Relaxed structures: amorphous SiO2/HfO2 with an oxide layer of 75% Al and 25% Th

Each slab has the added oxide between SiO2 below and HfO2 above. Learned potentials melted, quenched and relaxed it. DFT then relaxed only its middle, for up to 12 steps.

A slab (Al6Hf24O109Si24Th2), relaxed in r2SCAN:
165
Lattice="10.5 0 0 0 10.5 0 0 0 28" pbc="T T F"
O 6.786 10.088 5.06
O 1.712 0.873 5.188
O 9.535 0.22 5.265
O 4.285 0.281 5.253
O 4.627 8.132 5.319
O 7.779 2.079 5.619
O 3.583 2.873 5.611
O 4.343 5.45 5.566
O 2.183 6.984 5.634
Si 5.308 9.598 5.67
Si 8.001 0.454 5.797
Si 3.167 1.306 5.82
O 9.868 6.897 5.944
Si 0.483 0.132 6
Si 3.774 6.914 6.03
O 8.024 4.979 6.21
O 0.832 9.074 6.273
Si 4.42 4.039 6.394
Si 0.841 7.464 6.422
Si 7.532 3.424 6.543
O 5.934 3.531 6.601
Si 8.569 6.41 6.833
O 7.524 7.674 7.075
O 5.565 9.463 7.267
O 7.997 10.326 7.327
O 0.487 0.898 7.446
O 3.092 1.121 7.426
O 3.866 6.94 7.675
Si 7.041 9.083 7.829
O 8.294 2.97 7.894
O 3.903 4.361 7.908
O 1.005 6.893 7.946
O 9.058 6.115 8.344
Si 1.804 0.98 8.391
Si 3.947 5.738 8.782
Si 10.369 6.694 9.123
O 1.965 10.14 9.266
O 1.645 2.2 9.444
Si 7.831 2.761 9.462
O 5.411 6.005 9.462
O 7.178 9.109 9.513
O 4.567 10.362 9.638
O 9.728 8.143 9.672
O 6.93 1.461 9.75
O 7.071 4.105 9.938
O 2.926 5.72 9.955
Al 6.114 0.07 10.31
O 9.136 2.649 10.424
O 0.308 5.83 10.385
Si 8.306 8.144 10.424
Si 3.168 10.146 10.35
Si 6.558 5.528 10.462
O 7.681 6.692 10.483
O 3.024 8.677 11.023
Si 1.768 2.094 11.067
Al 1.788 5.274 11.121
O 2.907 0.937 11.379
O 2.008 3.589 11.624
O 0.432 1.412 11.768
Si 9.528 2.233 11.923
O 8.392 8.763 11.901
O 5.809 10.075 11.949
O 6.178 5.435 12.037
O 2.288 6.444 12.523
Si 2.77 8.029 12.45
O 8.31 1.422 12.707
O 9.911 3.437 12.927
O 4.278 8.032 13.165
Si 5.385 9.266 13.236
O 1.713 8.909 13.288
Si 8.292 8.486 13.513
O 6.712 3.199 13.794
Hf 6.671 5.207 13.912
O 6.706 8.647 13.94
O 8.586 6.952 13.979
Si 7.779 1.952 14.172
O 9.312 9.507 14.237
O 4.591 10.305 14.263
O 2.482 3.59 14.572
Hf 0.316 3.098 14.681
O 4.875 4.944 14.709
O 0.303 5.1 14.832
Hf 0.691 9.566 14.847
Th 4.524 2.577 14.922
Th 2.571 5.814 14.908
O 9.043 2.242 15.108
O 1.101 1.125 15.19
O 6.761 1.126 15.152
O 7.958 5.044 15.415
Al 9.585 6.287 15.409
O 0.46 7.638 15.55
Si 4.062 9.867 15.749
O 2.753 8.929 15.753
O 3.574 0.804 16.372
O 5.588 2.859 16.767
O 5.223 9.477 16.8
O 3.7 6.773 16.874
O 0.528 3.122 16.987
O 1.516 5.846 16.972
O 0.736 9.839 17.098
Hf 1.652 1.367 17.219
O 2.955 3.173 17.222
O 9.17 6.233 17.184
Hf 7.125 1.316 17.253
O 6.476 6.876 17.343
O 7.983 9.875 17.257
O 8.106 3.06 17.396
Hf 7.426 5.065 17.36
Hf 1.733 7.838 17.362
Al 1.748 4.427 17.931
Al 7.008 8.468 17.902
O 5.647 4.762 18.526
Hf 4.708 6.623 18.538
O 5.639 1.199 18.634
Hf 4.472 3.086 18.564
Hf 9.655 9.83 18.589
O 0.283 1.223 18.7
Hf 9.673 2.98 18.653
O 0.251 7.853 18.7
Hf 4.402 10.064 18.688
Al 9.818 6.253 18.898
O 3.04 8.401 18.908
O 3.027 1.164 18.99
O 8.356 1.172 19.031
O 0.365 4.7 19.011
O 3.131 4.784 19.081
O 8.406 4.889 19.133
O 8.309 8.273 19.113
O 5.637 8.475 19.059
O 4.25 3.01 20.72
O 9.502 3.006 20.716
O 4.251 6.509 20.719
O 9.5 6.505 20.717
O 4.25 10.007 20.719
O 9.5 10.005 20.717
O 1.722 3.006 20.915
O 6.973 3.006 20.914
O 1.723 6.508 20.914
O 6.971 6.506 20.912
O 1.722 10.008 20.915
O 6.971 10.006 20.912
Hf 2.835 1.258 21.203
Hf 8.085 1.256 21.199
Hf 2.835 4.759 21.203
Hf 8.086 4.756 21.199
Hf 2.837 8.258 21.202
Hf 8.085 8.257 21.2
Hf 0.248 3.006 22.303
Hf 5.5 3.006 22.304
Hf 0.248 6.505 22.302
Hf 5.499 6.505 22.303
Hf 0.249 10.005 22.303
Hf 5.499 10.005 22.304
O 1.393 1.255 22.727
O 4.201 1.259 22.677
O 6.644 1.256 22.725
O 9.451 1.259 22.674
O 1.392 4.756 22.725
O 4.201 4.763 22.679
O 6.644 4.755 22.725
O 9.451 4.758 22.675
O 1.393 8.256 22.727
O 4.202 8.259 22.678
O 6.644 8.255 22.723
O 9.451 8.257 22.675

A slab (Al6Hf24O109Si24Th2), relaxed in r2SCAN:
165
Lattice="10.5 0 0 0 10.5 0 0 0 29" pbc="T T F"
O 10.209 9.089 5.387
O 7.659 10.104 5.377
O 9.969 1.146 5.474
O 5.818 1.536 5.492
O 5.078 9.391 5.452
O 4.571 6.675 5.568
O 2.568 8.235 5.587
O 1.618 2.688 5.737
O 4.926 4.071 5.939
Si 9.177 10.267 5.907
Si 6.171 0 5.953
O 2.42 5.132 5.979
Si 4.148 8.184 6.041
O 7.561 3.459 6.127
Si 1.2 8.951 6.101
O 1.77 10.483 6.113
Si 0.911 1.338 6.243
Si 6.017 2.934 6.331
Si 4.015 5.354 6.356
Si 1.333 4.062 6.572
O 10.188 4.301 6.579
Si 8.727 3.839 7.216
O 0.701 8.116 7.405
O 9.097 10.41 7.547
O 6.209 0.022 7.583
O 4.386 8.223 7.664
O 0.667 1.459 7.843
O 5.759 2.565 7.902
O 4.184 5.686 7.965
O 1.819 3.884 8.093
O 8.077 5.046 8.077
O 8.884 2.545 8.189
Si 9.695 1.157 8.433
Si 5.887 1.155 8.693
Si 4.749 7.035 8.724
O 6.361 6.863 8.934
Si 0.97 7.788 8.94
O 1.153 6.178 9.117
Si 7.209 5.568 9.402
O 4.489 1.005 9.527
Si 1.744 4.707 9.474
O 2.339 8.411 9.465
O 7.103 1.104 9.738
O 9.947 0.566 9.946
O 10.272 8.411 9.861
O 5.939 4.695 10.076
O 3.206 4.543 10.18
O 4.253 6.884 10.278
O 0.73 4.133 10.598
O 8.174 5.922 10.63
Si 4.549 5.234 10.712
Si 10.367 9.729 10.792
Al 3.044 8.417 11.033
Si 4.269 0.712 11.128
O 4.21 9.622 11.315
Si 7.034 0.925 11.355
O 1.405 9.829 11.412
O 7.09 9.832 11.693
O 2.94 1.344 11.86
O 5.558 1.399 11.852
O 8.248 1.743 11.937
Si 0.566 4.695 12.125
O 10.243 6.099 12.159
Si 8.592 6.15 12.2
O 9.562 9.602 12.175
O 4.547 5.332 12.319
O 2.792 7.416 12.487
Si 1.872 0.379 12.633
O 8.053 7.591 12.746
O 2.013 4.907 12.823
Si 8.099 9.201 12.789
Al 9.575 2.039 12.925
O 10.346 3.57 12.972
Si 3.232 5.913 13.074
O 0.592 1.148 13.247
O 8.077 5.014 13.172
O 2.557 9.926 13.734
O 7.837 9.913 14.227
O 8.831 2.316 14.539
O 3.419 6.305 14.616
Hf 2.638 8.161 14.638
Al 8.534 4.251 14.671
O 0.902 7.743 15.408
O 6.019 1.721 15.532
O 10.106 4.762 15.468
O 7.171 4.348 15.668
Hf 7.842 0.74 15.765
O 2.374 1.263 15.831
Th 0.469 2.253 15.767
O 9.941 0.089 15.907
Al 5.979 3.375 16.308
O 3.402 8.84 16.32
Al 10.495 6.212 16.412
Al 10.478 9.007 16.353
O 9.29 7.714 16.529
Th 4.261 0.602 16.635
O 4.269 3.754 16.646
O 8.896 2.124 17.087
O 6.559 10.264 17.174
O 1.594 6.092 17.561
O 1.513 3.101 17.676
O 6.46 2.748 17.948
Hf 3.059 4.551 17.944
O 6.883 6.099 17.915
O 0.952 9.146 17.874
O 9.665 5.762 17.989
Hf 8.409 7.304 18.298
Hf 2.97 8.073 18.254
O 4.08 6.416 18.357
O 4.046 1.456 18.661
O 4.503 9.22 18.735
O 8.511 9.385 18.682
Hf 8.348 2.597 18.923
Hf 6.475 9.67 19.121
O 9.731 1.133 19.418
Hf 5.779 5.847 19.434
Hf 0.877 2.436 19.513
O 9.826 3.791 19.52
O 4.406 4.247 19.46
Hf 0.481 5.911 19.479
Hf 5.349 2.527 19.578
Hf 10.446 9.659 19.563
O 9.818 7.578 19.801
O 6.951 0.992 19.905
O 1.864 4.321 19.922
O 1.911 7.586 19.925
O 6.84 7.718 19.883
O 1.612 0.596 19.98
O 7.006 4.128 19.995
O 0.575 2.472 21.601
O 5.826 2.474 21.605
O 0.58 5.975 21.604
O 5.829 5.972 21.604
O 0.578 9.476 21.604
O 5.829 9.475 21.606
O 3.104 2.474 21.803
O 8.354 2.473 21.801
O 3.107 5.972 21.802
O 8.357 5.973 21.799
O 3.106 9.474 21.802
O 8.355 9.473 21.808
Hf 1.993 0.722 22.087
Hf 7.243 0.723 22.09
Hf 1.993 4.223 22.088
Hf 7.242 4.223 22.088
Hf 1.995 7.723 22.088
Hf 7.244 7.723 22.09
Hf 4.578 2.473 23.192
Hf 9.83 2.472 23.188
Hf 4.581 5.971 23.191
Hf 9.829 5.972 23.189
Hf 4.58 9.473 23.191
Hf 9.833 9.472 23.192
O 0.628 0.724 23.561
O 3.435 0.723 23.614
O 5.877 0.725 23.563
O 8.687 0.725 23.616
O 0.625 4.223 23.559
O 3.434 4.223 23.617
O 5.876 4.222 23.561
O 8.685 4.223 23.612
O 0.627 7.724 23.56
O 3.437 7.724 23.613
O 5.877 7.721 23.562
O 8.686 7.72 23.616

A slab (Al6Hf24O109Si24Th2), relaxed in r2SCAN:
165
Lattice="10.5 0 0 0 10.5 0 0 0 29" pbc="T T F"
O 7.376 3.233 5.105
O 6.539 0.26 5.513
Si 7.037 1.801 5.891
O 9.09 5.178 6.006
Si 7.638 4.477 6.146
O 6.461 5.6 6.059
O 8.537 1.467 6.418
O 4.227 7.091 6.519
O 10.352 9.984 6.475
O 5.668 2.308 6.63
O 6.605 8.215 6.578
O 0.634 2.072 6.699
O 10.481 7.232 6.734
Si 6.073 9.755 6.73
Si 5.798 6.813 6.888
O 4.453 9.65 6.867
Si 9.944 0.983 7.005
O 2.06 8.692 7
O 3.15 3.108 7.096
O 0.946 4.693 7.107
Si 10.15 5.696 7.131
Si 3.575 8.362 7.337
Si 0.469 8.68 7.251
Si 1.544 3.213 7.436
O 7.687 3.846 7.644
Si 4.573 2.698 7.756
O 6.627 10.364 8.146
O 5.784 6.479 8.496
O 9.738 0.863 8.605
O 9.519 5.755 8.624
O 4.537 1.378 8.712
O 5.279 3.87 8.671
O 0.088 8.867 8.833
O 3.736 7.984 8.926
O 1.504 2.949 9.024
Si 6.876 3.673 9.029
Si 5.978 0.838 9.277
O 7.011 2.098 9.412
Si 9.753 10.045 9.482
Si 4.942 7.127 9.739
O 7.553 4.655 10.087
Si 8.992 5.423 10.129
Si 0.978 3.468 10.467
O 5.794 8.282 10.453
O 10.091 4.295 10.589
O 5.837 0.263 10.741
O 8.999 9.746 10.767
O 4.699 6.045 10.903
O 8.785 6.78 10.942
O 2.163 4.439 10.997
O 0.874 2.143 11.4
Si 5.793 9.406 11.605
Al 8.652 8.274 11.824
O 7.183 9.129 12.406
Si 2.152 4.951 12.528
Si 5.025 5.561 12.5
O 5.609 4.088 12.63
O 1.108 6.204 12.665
O 4.598 9.558 12.665
O 2.744 0.993 12.85
Si 1.467 1.986 12.923
O 10.018 8.312 12.867
O 2.149 8.853 12.905
O 3.491 5.548 13.11
Si 0.992 7.764 13.24
O 1.683 3.593 13.401
O 5.811 6.657 13.36
Si 3.212 10.017 13.432
O 0.383 1.257 13.843
O 6.012 1.476 13.869
Al 5.739 3.202 14.187
Th 7.051 10.307 14.602
O 7.948 7.819 14.738
O 0.836 7.527 14.833
Al 6.342 7.165 14.96
O 3.356 10.129 15.017
O 8.613 1.61 15.062
O 7.165 3.748 15.098
Si 10.064 0.815 15.168
O 9.566 9.777 15.151
O 4.478 3.761 15.279
Al 9.595 7.988 15.25
O 5.558 8.702 15.42
O 9.762 3.877 15.758
Si 8.359 3.087 15.88
Th 0.945 5.255 15.856
Al 4.534 9.843 16.3
Al 4.588 5.043 16.393
O 5.981 6.162 16.351
O 5.949 0.48 16.519
O 0.197 1.255 16.512
O 2.997 5.905 16.508
O 9.817 6.705 16.484
O 8.059 2.608 17.446
O 3.971 10.065 17.956
O 0.961 5.162 18.124
O 8.29 0.146 18.245
O 4.699 4.937 18.194
O 8.036 7.837 18.175
Hf 6.541 1.327 18.269
O 4.642 2.185 18.341
O 1.325 2.518 18.304
O 8.13 5.304 18.299
O 4.597 7.564 18.285
O 1.144 7.654 18.312
Hf 10.085 1.227 18.445
O 1.196 10.463 18.428
Hf 6.41 6.557 18.486
Hf 9.762 6.647 18.537
Hf 2.845 6.561 18.562
Hf 2.862 1.261 18.719
O 9.788 2.803 19.733
Hf 4.584 9.071 19.74
Hf 8.085 9.223 19.719
O 6.595 2.779 19.777
Hf 4.718 3.73 19.787
Hf 1.15 3.903 19.764
Hf 8.177 4.021 19.791
Hf 1.107 9.073 19.827
O 6.265 0.071 19.933
O 6.366 8.035 19.999
O 9.794 8.068 19.998
O 2.828 5.283 20.137
O 2.88 8.002 20.089
O 9.9 0.074 20.237
O 2.93 2.767 20.154
O 6.34 5.308 20.204
O 9.924 5.327 20.227
O 2.978 0.045 20.297
O 1.136 4.175 21.885
O 4.63 4.175 21.884
O 8.133 4.18 21.879
O 1.13 9.426 21.882
O 4.639 9.427 21.88
O 8.129 9.428 21.882
O 1.132 1.451 22.082
O 4.635 1.451 22.076
O 8.133 1.456 22.067
O 1.135 6.7 22.077
O 4.633 6.703 22.073
O 8.132 6.703 22.075
Hf 2.882 0.338 22.365
Hf 6.385 0.335 22.364
Hf 9.88 0.338 22.366
Hf 2.883 5.586 22.37
Hf 6.382 5.587 22.365
Hf 9.882 5.589 22.365
Hf 1.133 2.924 23.469
Hf 4.635 2.92 23.467
Hf 8.133 2.922 23.461
Hf 1.133 8.172 23.465
Hf 4.634 8.172 23.465
Hf 8.132 8.172 23.466
O 2.882 4.214 23.843
O 6.381 4.213 23.835
O 9.881 4.216 23.836
O 2.883 9.465 23.834
O 6.382 9.464 23.84
O 9.877 9.465 23.837
O 2.884 1.773 23.893
O 6.387 1.771 23.89
O 9.878 1.774 23.892
O 2.884 7.024 23.893
O 6.381 7.022 23.892
O 9.882 7.024 23.891

A slab (Al6Hf24O109Si24Th2), relaxed in r2SCAN:
165
Lattice="10.5 0 0 0 10.5 0 0 0 29" pbc="T T F"
O 6.931 1.698 5.283
O 6.355 4.455 5.513
O 7.755 9.486 5.507
O 8.863 3.273 5.632
O 6.727 7.056 5.782
Si 7.271 3.165 5.927
O 9.401 7.14 5.87
Si 6.895 0.259 6.085
O 0.881 2.665 6.12
O 5.298 10.439 6.087
O 4.234 6.1 6.197
Si 8.002 7.991 6.169
Si 5.842 5.8 6.328
O 1.516 6.285 6.336
O 3.029 1.208 6.705
O 3.01 3.944 6.727
Si 10.006 3.238 6.769
Si 2.876 5.554 6.921
Si 10.464 6.344 6.876
Si 2.219 2.569 7.039
O 10.113 4.796 7.215
Si 4.367 0.51 7.29
O 7.133 3.147 7.54
O 7.339 0.576 7.643
O 8.03 8.326 7.754
O 6.109 5.636 7.915
O 9.803 2.257 8.088
O 5.075 1.674 8.193
O 10.271 7.116 8.3
O 4.183 9.731 8.252
Si 6.678 1.872 8.41
O 2.779 5.827 8.521
O 1.797 2.549 8.619
Si 8.895 7.682 8.958
Si 0.313 2.583 9.314
Si 6.361 6.299 9.354
O 5.534 7.708 9.424
O 7.934 6.569 9.581
Si 4.812 9.151 9.643
O 10.222 4.032 9.764
O 6.962 2.028 9.976
Si 2.56 6.091 10.145
O 9.558 8.511 10.191
O 5.911 10.175 10.257
O 1.573 7.396 10.381
O 6.061 5.213 10.533
O 0.323 1.691 10.661
O 3.595 8.992 10.706
O 1.779 4.895 10.917
Si 5.973 1.171 10.95
O 3.903 6.24 11.045
Si 0.117 7.623 11.046
Si 0.177 4.717 11.136
O 4.492 1.746 11.196
O 10.002 6.153 11.392
Si 5.184 5.591 11.84
Si 0.463 2.193 12.225
O 10.309 3.706 12.35
Si 3.339 9.065 12.301
O 6.609 1.095 12.436
O 0.168 8.323 12.514
O 2.01 2.452 12.624
O 6.181 6.531 12.807
O 2.19 10.128 12.757
O 4.699 4.426 12.86
O 7.458 8.84 12.949
O 4.661 9.794 12.886
O 3.063 7.684 13.057
O 10.302 1.121 13.218
Th 3.836 1.577 13.286
Al 6.363 10.103 13.26
Si 7.222 7.451 13.695
Al 0.917 0.027 13.954
O 8.804 6.962 14.017
Si 10.191 7.801 13.953
Al 4.343 4.51 14.567
Al 2.678 7.025 14.561
O 0.848 6.869 14.674
O 10.414 9.172 14.849
O 5.933 0.025 14.893
O 2.814 5.31 14.852
O 2.056 0.953 14.976
O 4.686 2.901 15.2
O 6.594 7.718 15.167
O 5.581 5.229 15.626
O 3.723 7.689 15.84
O 7.586 1.848 15.867
O 10.22 3.058 15.917
Al 5.352 6.935 16.044
Al 1.29 1.851 16.245
O 10.259 0.722 16.254
Th 0.717 5.141 16.263
Si 9.124 1.921 16.375
O 2.139 3.471 16.6
Hf 6.22 3.46 16.614
Hf 6.427 0.086 16.68
Hf 10.133 9.213 17.047
O 7.977 4.061 17.261
O 9.458 7.335 17.4
O 8.212 9.945 17.363
O 1.605 9.193 17.523
O 1.937 6.484 17.567
O 4.861 9.672 17.62
O 5.439 1.697 17.69
O 5.266 7.029 17.786
O 2.009 1.424 17.853
Hf 3.358 8.286 17.905
O 8.964 1.875 17.995
Hf 3.414 3.035 18.176
O 5.11 4.26 18.197
O 10.24 4.991 18.807
Hf 8.738 3.543 19.125
O 10.236 9.934 19.083
Hf 8.849 6.659 19.206
O 2.52 4.259 19.314
Hf 1.482 0.406 19.435
Hf 4.937 0.357 19.397
Hf 8.511 0.485 19.447
Hf 5.596 5.959 19.387
O 7.459 5.054 19.475
Hf 1.635 5.965 19.477
O 3.23 9.756 19.563
O 6.761 10.157 19.56
O 3.486 7.039 19.723
O 3.62 1.902 19.865
O 7.386 2.236 19.933
O 7.051 7.398 19.867
O 10.476 1.989 19.958
O 0.086 7.306 19.961
O 1.792 0.831 21.538
O 5.295 0.832 21.537
O 8.79 0.826 21.535
O 1.787 6.08 21.535
O 5.293 6.082 21.532
O 8.796 6.075 21.533
O 1.793 3.357 21.726
O 5.292 3.358 21.723
O 8.792 3.352 21.729
O 1.793 8.607 21.727
O 5.292 8.608 21.724
O 8.794 8.603 21.726
Hf 0.043 2.238 22.018
Hf 3.542 2.241 22.018
Hf 7.041 2.238 22.019
Hf 0.042 7.486 22.019
Hf 3.541 7.492 22.016
Hf 7.041 7.49 22.014
Hf 1.792 4.824 23.117
Hf 5.292 4.825 23.114
Hf 8.792 4.823 23.118
Hf 1.793 10.073 23.119
Hf 5.293 10.075 23.117
Hf 8.792 10.072 23.117
O 0.04 0.863 23.489
O 3.543 0.866 23.489
O 7.043 0.865 23.493
O 0.044 3.673 23.544
O 3.543 3.675 23.544
O 7.039 3.676 23.544
O 0.04 6.114 23.494
O 3.541 6.116 23.485
O 7.042 6.117 23.485
O 0.043 8.923 23.545
O 3.543 8.924 23.545
O 7.041 8.924 23.541

A slab (Al6Hf24O109Si24Th2), relaxed in r2SCAN:
165
Lattice="10.5 0 0 0 10.5 0 0 0 29" pbc="T T F"
O 0.493 5.216 5.228
O 2.573 7.153 5.415
O 10.473 7.84 5.67
O 10.097 2.412 5.831
Si 1.056 6.641 5.853
O 5.292 7.533 5.935
O 3.752 9.564 5.968
O 7.954 8.522 6.081
Si 0.107 3.94 6.22
O 7.368 5.939 6.295
Si 3.743 7.962 6.268
O 5.491 1.182 6.434
Si 6.806 7.455 6.551
Si 9.496 8.738 6.623
O 10.063 10.273 6.558
O 2.925 1.389 6.706
Si 4.159 0.345 6.86
Si 9.605 1.288 6.939
O 1.523 3.655 6.924
O 8.011 1.134 6.968
O 6.892 3.44 7.088
O 9.396 4.462 7.157
Si 7.82 4.749 7.321
Si 6.64 1.864 7.365
O 1.114 6.364 7.445
Si 2.595 2.684 7.597
O 3.295 7.754 7.832
O 3.906 3.559 7.916
O 6.683 7.696 8.163
O 9.544 8.254 8.184
O 10.08 1.79 8.433
O 5.128 5.672 8.384
O 4.412 10.347 8.396
Si 2.109 6.927 8.577
O 7.615 5.301 8.839
O 6.284 1.548 8.93
O 2.072 2.208 9.033
Si 4.027 4.717 9.037
Si 6.416 6.373 9.047
O 2.714 5.62 9.312
O 0.767 10.261 9.345
Si 0.739 1.384 9.479
Si 10.484 8.818 9.464
Si 5.281 0.453 9.61
O 1.227 7.779 9.621
O 4.408 4.131 10.482
O 5.931 9.764 10.509
O 4.303 1.262 10.605
O 6.33 6.641 10.604
O 9.555 8.937 10.774
O 0.422 1.937 10.957
Si 4.314 4.338 12.063
Si 6.095 9.45 12.114
Si 4.113 1.206 12.192
Si 6.439 6.499 12.212
Si 9.229 9.369 12.317
Si 10.279 1.897 12.434
O 2.715 0.442 12.535
O 7.632 9.489 12.497
O 9.637 0.427 12.646
O 5.647 5.084 12.602
O 3.212 5.481 12.565
O 5.654 7.931 12.588
O 4.164 2.808 12.689
O 9.272 3.109 12.731
O 5.293 0.233 12.824
O 7.876 6.18 12.828
O 9.907 8.388 13.358
O 0.918 1.901 13.641
Hf 8.669 4.627 13.943
Si 1.977 0.661 13.986
Si 3.374 6.066 14.092
O 2.608 7.42 14.525
O 3.231 1.338 14.819
O 10.055 5.712 14.769
O 3.381 4.612 14.856
O 4.806 6.532 14.905
O 1.249 10.059 14.853
O 7.06 4.555 15.094
O 7.088 1.125 15.29
Al 3.063 2.982 15.381
Th 0.099 7.993 15.432
O 4.715 9.472 15.408
O 9.478 3.424 15.546
Al 3.981 7.981 15.688
Hf 5.266 0.793 15.752
Th 9.3 1.187 15.796
Hf 5.356 4.733 15.849
Al 0.31 4.567 16.099
O 9.248 9.61 16.129
O 4.676 2.846 16.158
O 1.562 3.162 16.159
O 1.317 6.089 16.388
O 3.698 7.649 17.41
O 9.152 7.254 17.547
O 5.514 0.497 17.727
O 5.637 5.288 17.686
O 0.123 1.394 17.804
O 0.289 4.372 17.91
O 1.145 8.426 17.939
O 3.008 4.586 18.009
O 2.686 0.906 18.088
O 7.915 1.241 18.127
O 6.473 8.294 18.08
O 8.019 4.425 18.235
Hf 2.112 6.429 18.155
Hf 1.796 2.811 18.256
Hf 7.429 6.419 18.298
Al 7.036 10.038 18.472
Al 1.949 9.876 18.63
Al 7.451 2.842 18.794
Hf 4.802 8.043 19.339
Hf 9.956 8.05 19.279
O 8.659 9.658 19.255
Hf 4.408 0.975 19.406
Hf 4.526 4.621 19.408
Hf 9.657 1.013 19.475
Hf 9.703 4.585 19.53
O 3.448 9.578 19.538
O 3.477 2.789 19.578
O 5.952 2.885 19.677
O 3.561 6.433 19.685
O 0.765 6.368 19.758
O 8.705 6.431 19.848
O 0.729 2.875 19.943
O 6.061 6.355 19.899
O 0.679 9.98 19.872
O 5.972 9.974 19.934
O 8.731 2.792 19.978
O 4.844 1.117 21.544
O 10.095 1.114 21.54
O 4.845 4.621 21.546
O 10.096 4.616 21.536
O 4.844 8.117 21.547
O 10.094 8.115 21.537
O 2.124 1.114 21.743
O 7.374 1.113 21.73
O 2.126 4.612 21.74
O 7.375 4.614 21.731
O 2.125 8.115 21.741
O 7.371 8.111 21.738
Hf 1.012 2.863 22.025
Hf 6.26 2.863 22.021
Hf 1.012 6.364 22.022
Hf 6.257 6.361 22.029
Hf 1.011 9.863 22.025
Hf 6.259 9.864 22.024
Hf 3.599 1.113 23.131
Hf 8.845 1.111 23.122
Hf 3.597 4.613 23.132
Hf 8.848 4.611 23.121
Hf 3.597 8.114 23.133
Hf 8.848 8.11 23.123
O 4.895 2.867 23.498
O 7.701 2.861 23.545
O 10.143 2.866 23.496
O 4.894 6.364 23.508
O 10.143 6.361 23.493
O 4.896 9.866 23.502
O 7.703 9.864 23.546
O 10.144 9.86 23.496
O 2.452 2.864 23.557
O 2.451 6.364 23.552
O 7.702 6.359 23.551
O 2.453 9.864 23.556

A slab (Al6Hf24O109Si24Th2), relaxed in r2SCAN:
165
Lattice="10.5 0 0 0 10.5 0 0 0 29" pbc="T T F"
O 1.396 0.926 5.331
O 4.021 1.155 5.373
O 2.792 8.955 5.378
O 6.609 2.054 5.527
O 0.823 3.657 5.637
Si 2.76 0.124 5.792
O 9.337 1.757 5.779
O 4.261 6.503 5.828
O 4.731 3.863 5.902
Si 0.438 2.083 6.021
Si 5.057 2.26 6.059
O 1.676 6.366 6.226
Si 2.963 7.455 6.209
O 9.622 5.495 6.438
Si 7.914 2.068 6.532
Si 0.707 5.04 6.575
Si 5.08 5.308 6.627
O 6.716 5.609 6.639
O 8.079 3.522 7.236
Si 8.201 5.135 7.208
O 2.84 0.066 7.411
O 0.707 1.94 7.604
O 7.493 1.018 7.722
O 5.08 1.998 7.672
O 3.342 8.028 7.686
O 5.368 9.921 7.986
O 1.086 4.467 8.088
O 4.499 5.243 8.156
Si 3.788 9.513 8.179
Si 6.01 0.874 8.401
O 8.447 5.785 8.665
Si 0.792 3.009 8.806
O 2.162 2.78 9.627
Si 4.227 5.716 9.681
O 10.046 2.736 9.787
O 3.708 9.49 9.799
O 9.113 8.033 9.875
O 5.888 0.95 10.013
Si 9.056 6.406 10.033
O 2.662 5.864 10.087
O 4.926 7.133 10.068
O 0.059 5.872 10.293
O 9.583 0.198 10.466
O 4.896 4.55 10.575
Si 4.551 8.526 10.818
Si 9.747 9.132 10.916
Si 10.08 1.639 11.01
O 0.859 8.837 10.967
Si 1.423 5.656 11.117
Si 2.074 2.748 11.241
O 8.19 5.929 11.339
O 5.94 9.149 11.414
Si 5.813 0.849 11.642
O 1.099 1.514 11.604
O 3.546 2.566 11.791
O 6.031 2.597 11.845
O 1.471 4.17 11.755
Si 4.739 3.647 11.886
O 3.438 8.347 11.991
O 9.28 2.374 12.184
Si 1.824 8.31 12.151
O 8.964 8.927 12.3
O 7.263 0.579 12.379
O 1.523 6.717 12.353
O 4.675 0.416 12.729
Al 7.279 9.158 12.673
Si 8.052 5.988 12.96
Hf 7.67 2.473 13.23
O 4.527 4.548 13.187
O 7.063 7.27 13.311
O 1.456 9.213 13.428
O 7.278 4.61 13.544
O 9.423 6.084 13.775
O 5.974 2.602 14.335
O 6.589 9.568 14.324
Al 4.86 10.078 14.259
Al 5.578 4.402 14.553
O 4.418 8.465 14.944
Si 0.939 9.352 14.944
O 8.211 1.786 15.17
O 10.075 10.217 15.165
Hf 6.426 7.728 15.261
O 0.451 2.706 15.358
O 5.335 6.018 15.37
Al 9.781 6.691 15.365
O 0.795 7.75 15.403
O 4.694 0.674 15.702
Al 9.886 1.417 15.701
O 8.459 7.845 15.695
O 2.105 10.145 15.711
Th 3.065 6.787 15.919
O 1.843 4.928 16.037
Hf 6.347 1.968 16.149
O 5.186 3.653 16.262
Al 3.053 0.874 16.423
Si 1.267 3.486 16.528
O 9.573 5.596 16.698
O 2.507 2.458 16.928
O 6.495 8.44 17.251
Th 8.736 9.448 17.304
O 9.815 1.052 17.448
O 6.717 0.535 17.718
O 7.28 3.124 17.696
O 3.649 8.198 17.735
O 3.767 5.615 17.843
O 0.228 8.819 17.839
O 0.237 3.513 17.862
O 7.041 5.741 17.873
O 3.549 0.385 18.04
Hf 5.462 4.527 18.037
Hf 8.882 4.506 18.142
Hf 5.13 9.589 18.248
O 5.155 2.892 19.192
Hf 0.021 1.745 19.293
O 8.712 8.212 19.338
Hf 7.196 1.704 19.407
Hf 3.715 6.96 19.351
Hf 3.518 1.772 19.462
Hf 7.144 6.995 19.46
O 8.874 2.887 19.614
O 1.748 7.085 19.617
O 1.796 2.586 19.725
O 5.382 8.191 19.675
Hf 0.352 8.472 19.699
O 8.691 0.359 19.825
O 5.288 0.38 19.913
O 5.301 5.607 19.894
O 8.622 5.559 19.866
O 1.301 10.373 19.899
O 3.477 1.511 21.525
O 6.967 1.511 21.526
O 10.467 1.511 21.523
O 3.475 6.76 21.524
O 6.969 6.761 21.524
O 10.472 6.762 21.523
O 3.474 4.23 21.714
O 6.976 4.231 21.716
O 10.472 4.231 21.712
O 3.471 9.481 21.723
O 6.966 9.48 21.725
O 10.468 9.482 21.726
Hf 1.719 0.093 22.007
Hf 5.219 0.098 22.012
Hf 8.716 0.094 22.009
Hf 1.723 5.345 22.001
Hf 5.224 5.348 22.001
Hf 8.723 5.346 22.002
Hf 3.471 2.759 23.108
Hf 6.971 2.76 23.11
Hf 10.47 2.758 23.106
Hf 3.47 8.006 23.112
Hf 6.966 8.005 23.113
Hf 10.468 8.005 23.112
O 1.72 1.459 23.479
O 5.22 1.463 23.488
O 8.717 1.46 23.482
O 1.72 3.901 23.526
O 5.222 3.905 23.527
O 8.724 3.903 23.532
O 1.719 6.706 23.479
O 5.22 6.708 23.483
O 8.72 6.708 23.481
O 1.719 9.149 23.535
O 8.715 9.149 23.537
O 5.217 9.152 23.541
